Relaxed crystal structures

NbVO4 (I41md), relaxed in r2SCAN+rVV10:
{"group": "I4_1md", "cell": {"a": 6.609, "c": 6.008}, "sites": [["V", "4a", 0, 0, 0], ["Nb", "4a", 0, 0, 0.5133], ["O", "8b", 0, 0.2964, -0.0063], ["O", "8b", 0, 0.3012, 0.5004]]}

NbVO4 (I41md), relaxed in HSE06+D3:
{"group": "I4_1md", "cell": {"a": 6.561, "c": 6.012}, "sites": [["V", "4a", 0, 0, 0], ["Nb", "4a", 0, 0, 0.5124], ["O", "8b", 0, 0.2989, -0.0086], ["O", "8b", 0, 0.3018, 0.5024]]}

Nb2VO6 (P42/mnm), relaxed in r2SCAN+rVV10:
{"group": "P4_2/mnm", "cell": {"a": 4.755, "c": 9.035}, "sites": [["V", "2a", 0, 0, 0], ["Nb", "4e", 0, 0, 0.33], ["O", "4f", 0.3078, 0.3078, 0], ["O", "8j", 0.2977, 0.2977, 0.3293]]}

NbVO4 (Pnc2), relaxed in r2SCAN+rVV10:
{"group": "Pnc2", "cell": {"a": 5.028, "b": 4.638, "c": 5.576}, "sites": [["V", "2a", 0, 0, 0.16], ["Nb", "2b", 0.5, 0, 0.8219], ["O", "4c", 0.1729, 0.2755, 0.392], ["O", "4c", 0.3362, 0.7282, 0.6228]]}

NbVO4 (I41/a), relaxed in r2SCAN+rVV10:
{"group": "I4_1/a", "origin": 2, "cell": {"a": 9.368, "c": 5.999}, "sites": [["V", "8c", 0, 0, 0], ["Nb", "8d", 0, 0, 0.5], ["O", "16f", 0.1493, 0.1511, -0.0044], ["O", "16f", 0.1509, 0.1492, 0.5044]]}

NbVO4 (I41), relaxed in r2SCAN+rVV10:
{"group": "I4_1", "cell": {"a": 9.37, "c": 6.006}, "sites": [["V", "8b", 0.0014, 0.2534, -0.003], ["Nb", "8b", 0.0006, 0.2656, 0.5071], ["O", "8b", 0.1501, 0.4016, -0.0089], ["O", "8b", -0.1496, 0.099, 0.0011], ["O", "8b", 0.1534, 0.4023, 0.5013], ["O", "8b", -0.148, 0.1033, 0.4949]]}

NbVO4 (I-4), relaxed in r2SCAN+rVV10:
{"group": "I-4", "cell": {"a": 9.368, "c": 6.006}, "sites": [["V", "8g", 0.9967, 0.7487, 0.8744], ["Nb", "8g", 0.9862, 0.7495, 0.3809], ["O", "8g", 0.1488, 0.9002, 0.8707], ["O", "8g", 0.8498, 0.5979, 0.8807], ["O", "8g", 0.1487, 0.8969, 0.3777], ["O", "8g", 0.8467, 0.5982, 0.37]]}

CrTiNb2O8 (Imm2), relaxed in r2SCAN+rVV10:
{"group": "Imm2", "cell": {"a": 6.614, "b": 6.631, "c": 5.991}, "sites": [["Cr", "2a", 0, 0, 0], ["Nb", "2a", 0, 0, 0.5081], ["Ti", "2b", 0, 0.5, 0.2389], ["Nb", "2b", 0, 0.5, 0.7599], ["O", "4d", 0, 0.2964, -0.003], ["O", "4d", 0, 0.3008, 0.4923], ["O", "4c", 0.1984, 0, 0.7452], ["O", "4c", 0.1976, 0, 0.2478]]}

NbVS4 (Pm), relaxed in r2SCAN+rVV10:
{"group": "Pm", "cell": {"a": 5.652, "b": 3.274, "c": 6.374, "beta": 107.37}, "sites": [["V", "1a", 0, 0, 0], ["Nb", "1b", 0.5022, 0.5, -0.0003], ["S", "1a", 0.4101, 0, 0.2535], ["S", "1a", 0.2393, 0, 0.7477], ["S", "1b", 0.925, 0.5, 0.2475], ["S", "1b", 0.7584, 0.5, 0.7527]]}

CuRhNb2O8 (Imm2), relaxed in r2SCAN+rVV10:
{"group": "Imm2", "cell": {"a": 6.612, "b": 6.598, "c": 6.024}, "sites": [["Cu", "2a", 0, 0, 0], ["Nb", "2a", 0, 0, 0.5043], ["Rh", "2b", 0, 0.5, 0.2444], ["Nb", "2b", 0, 0.5, 0.7684], ["O", "4d", 0, 0.292, -0.0093], ["O", "4d", 0, 0.3073, 0.4993], ["O", "4c", 0.2035, 0, 0.7331], ["O", "4c", 0.1993, 0, 0.2557]]}

CuIrNb2O8 (Imm2), relaxed in r2SCAN:
{"group": "Imm2", "cell": {"a": 6.664, "b": 6.627, "c": 6.053}, "sites": [["Cu", "2a", 0, 0, 0], ["Nb", "2a", 0, 0, 0.5008], ["Ir", "2b", 0, 0.5, 0.2382], ["Nb", "2b", 0, 0.5, 0.7712], ["O", "4d", 0, 0.2884, -0.0102], ["O", "4d", 0, 0.3099, 0.4949], ["O", "4c", 0.2069, 0, 0.7247], ["O", "4c", 0.203, 0, 0.2612]]}

NbVO4 (Pna21), relaxed in r2SCAN+rVV10:
{"group": "Pna2_1", "cell": {"a": 5.557, "b": 9.262, "c": 5.048}, "sites": [["V", "4a", 0.413, 0.1216, 0.25], ["Nb", "4a", 0.0876, 0.1277, 0.7311], ["O", "4a", 0.1429, 0.2399, 0.4211], ["O", "4a", 0.1323, 0.0101, 0.0863], ["O", "4a", 0.3739, 0.015, 0.6], ["O", "4a", 0.3842, 0.2418, 0.9216]]}

NbVO4 (P212121), relaxed in r2SCAN:
{"group": "P2_12_12_1", "cell": {"a": 9.317, "b": 5.509, "c": 5.349}, "sites": [["V", "4a", 0.1244, 0.1015, 0.8655], ["Nb", "4a", 0.8663, 0.8719, 0.1331], ["O", "4a", 0.0068, 0.1398, 0.1781], ["O", "4a", 0.9864, 0.8406, 0.8255], ["O", "4a", 0.227, 0.0981, 0.5286], ["O", "4a", 0.7737, 0.9024, 0.4704]]}

NbVO4 (P212121), relaxed in r2SCAN+rVV10:
{"group": "P2_12_12_1", "cell": {"a": 9.281, "b": 5.494, "c": 5.34}, "sites": [["V", "4a", 0.1243, 0.1013, 0.8655], ["Nb", "4a", 0.8661, 0.8708, 0.1338], ["O", "4a", 0.0057, 0.1406, 0.1781], ["O", "4a", 0.9873, 0.8395, 0.8252], ["O", "4a", 0.2271, 0.0968, 0.5303], ["O", "4a", 0.774, 0.9028, 0.471]]}

NbVO4 (P212121), relaxed in HSE06+D3:
{"group": "P2_12_12_1", "cell": {"a": 9.246, "b": 5.493, "c": 5.298}, "sites": [["V", "4a", 0.1258, 0.1056, 0.8692], ["Nb", "4a", 0.8675, 0.8734, 0.1273], ["O", "4a", 0.007, 0.1428, 0.1819], ["O", "4a", 0.9858, 0.8448, 0.824], ["O", "4a", 0.2287, 0.1038, 0.5285], ["O", "4a", 0.7719, 0.8999, 0.4661]]}
